Relaxed surfaces of HgMoO4 (P-1)

Miller indices refer to the conventional cell with roughly a = 5.2 Å, b = 5.1 Å, c = 6.1 Å, alpha = 88.6°, beta = 80.6°, gamma = 87.0°. A slab's termination, or an adsorbate's site, needn't be the most stable one. Unless it was free, the lattice is the bulk crystal's, which may come from another functional.

A (101) slab with NH3 added as an adsorbate (3 H, 8 Hg, 8 Mo, 1 N and 32 O atoms), relaxed in r2SCAN+U with the first 12 atoms held:
52
Lattice="5.0695 7.2962 0 -5.2588 7.2962 0 0 0 23.7444" pbc="T T F"
O -3.105 6.711 5.932
O 2.059 6.71 5.931
O -0.088 5.634 7.27
O -0.183 12.927 7.269
Mo -3.748 6.517 7.464
Mo 1.417 6.517 7.463
Hg 1.597 2.892 7.831
Hg 1.503 10.188 7.831
O -2.789 4.749 7.95
O 2.376 4.749 7.949
O -4.341 8.273 7.85
O 0.824 8.273 7.851
O -2.159 6.851 8.76
O 2.997 6.854 8.766
O -0.729 10.714 8.942
O -0.634 3.42 8.956
Hg -1.31 8.691 9.198
Hg 3.849 8.694 9.215
Mo -1.193 5.141 9.281
Mo -1.298 12.429 9.27
O 0.269 5.997 9.792
O 0.172 13.314 9.761
O -3.348 9.673 10.456
O 1.794 9.695 10.507
O -2.044 4.928 10.762
O 3.154 4.918 10.764
O -0.39 1.339 11.495
O -0.493 8.579 11.479
Mo 1.115 2.179 11.963
Hg -4.079 5.893 11.966
Mo 0.969 9.444 11.99
Hg 1.183 5.882 12.105
O 0.555 3.904 12.301
O -3.211 7.733 12.445
O 0.396 11.153 12.371
O 1.952 7.748 12.485
O 4.199 6.412 13.251
O -2.583 9.813 13.261
O 2.582 9.842 13.307
Hg -1.719 4.405 13.372
O -1.05 6.316 13.387
Hg -1.691 11.674 13.583
Mo 3.601 8.093 13.731
Mo -1.658 8.066 13.763
O 0.003 1.722 13.989
O -0.148 8.944 14
O 2.977 7.757 15.273
O -2.332 7.865 15.293
N -1.596 12.171 15.939
H 3.429 5.862 16.032
H -0.669 12.015 16.315
H -2.254 11.615 16.47

A (101) slab with NH3 added as an adsorbate (3 H, 8 Hg, 8 Mo, 1 N and 32 O atoms), relaxed in r2SCAN+U with the first 12 atoms held:
52
Lattice="5.0695 7.2962 0 -5.2588 7.2962 0 0 0 23.7444" pbc="T T F"
O -3.105 6.711 5.932
O 2.059 6.71 5.931
O -0.088 5.634 7.27
O -0.183 12.927 7.269
Mo -3.748 6.517 7.464
Mo 1.417 6.517 7.463
Hg 1.597 2.892 7.831
Hg 1.503 10.188 7.831
O -2.789 4.749 7.95
O 2.376 4.749 7.949
O -4.341 8.273 7.85
O 0.824 8.273 7.851
O -2.154 6.85 8.758
O 2.995 6.856 8.767
O -0.716 10.709 8.926
O -0.641 3.421 8.974
Hg -1.291 8.682 9.232
Hg 3.833 8.703 9.175
Mo -1.199 5.147 9.296
Mo -1.292 12.42 9.253
O 0.178 13.32 9.747
O 0.266 5.985 9.802
O -3.308 9.666 10.437
O 1.753 9.715 10.532
O 3.176 4.902 10.747
O -2.072 4.947 10.771
O -0.382 1.402 11.448
O -0.488 8.538 11.536
Mo 1.146 2.168 11.943
Hg -4.168 5.858 11.937
Mo 0.974 9.423 12.028
Hg 1.323 5.838 12.137
O 0.636 3.897 12.31
O -3.19 7.719 12.394
O 1.974 7.739 12.507
O 0.396 11.097 12.496
O 4.226 6.459 13.165
O -2.497 9.786 13.236
Hg -1.67 4.352 13.318
O -0.987 6.249 13.319
O 2.599 9.814 13.334
Mo -1.65 7.949 13.71
Mo 3.661 8.072 13.706
O 0.07 1.715 13.938
O -0.182 8.864 14.081
Hg -1.543 11.287 14.181
O -2.419 7.68 15.191
O 3.115 7.676 15.287
H 0.204 12.849 15.414
H 3.944 6.154 15.67
N -0.745 12.581 15.66
H -0.736 12.162 16.583

A (101) slab (8 Hg, 8 Mo and 32 O atoms), relaxed in r2SCAN+U with the first 12 atoms held:
48
Lattice="5.0695 7.2962 0 -5.2588 7.2962 0 0 0 23.7444" pbc="T T F"
O -3.105 6.711 5.932
O 2.059 6.71 5.931
O -0.088 5.634 7.27
O -0.183 12.927 7.269
Mo -3.748 6.517 7.464
Mo 1.417 6.517 7.463
Hg 1.597 2.892 7.831
Hg 1.503 10.188 7.831
O -2.789 4.749 7.95
O 2.376 4.749 7.949
O -4.341 8.273 7.85
O 0.824 8.273 7.851
O -2.16 6.852 8.754
O 3.005 6.852 8.754
O -0.631 3.424 8.946
O -0.727 10.72 8.948
Hg -1.308 8.692 9.205
Hg 3.857 8.692 9.205
Mo -1.196 5.141 9.271
Mo -1.29 12.437 9.271
O 0.271 6.01 9.778
O 0.176 13.306 9.778
O -3.334 9.664 10.479
O 1.833 9.664 10.48
O -2.029 4.931 10.758
O 3.133 4.931 10.756
O -0.378 1.296 11.463
O -0.468 8.59 11.461
Mo 1.093 2.161 11.967
Hg -4.05 5.904 12.034
Hg 1.107 5.907 12.037
Mo 1 9.457 11.968
O 0.53 3.877 12.293
O 0.437 11.174 12.293
O -3.202 7.746 12.483
O 1.962 7.747 12.486
O 2.593 9.849 13.291
O -2.572 9.851 13.286
Hg -1.702 4.411 13.412
O -1.022 6.325 13.39
O 4.143 6.325 13.383
Hg -1.793 11.707 13.407
Mo -1.616 8.083 13.776
Mo 3.554 8.082 13.774
O -0.008 1.667 13.969
O -0.112 8.968 13.969
O -2.259 7.89 15.309
O 2.913 7.886 15.306
